Relaxed crystal structures

Ca2CrMoO6 (C2/m), relaxed in r2SCAN+U:
{"group": "C2/m", "cell": {"a": 9.363, "b": 5.489, "c": 5.492, "beta": 126.41}, "sites": [["Ca", "4i", 0.2511, 0, 0.7328], ["Cr", "2a", 0, 0, 0], ["Mo", "2d", 0, 0.5, 0.5], ["O", "4i", 0.2549, 0, 0.1664], ["O", "8j", 0.0499, 0.2495, 0.2971]]}

Sr2CrWO6 (C2/m), relaxed in r2SCANh:
{"group": "C2/m", "cell": {"a": 9.571, "b": 5.525, "c": 5.533, "beta": 125.29}, "sites": [["Sr", "4i", 0.25, 0, 0.75], ["Cr", "2a", 0, 0, 0], ["W", "2d", 0, 0.5, 0.5], ["O", "4i", 0.2515, 0, 0.2416], ["O", "8j", 0.0049, 0.2514, 0.2561]]}
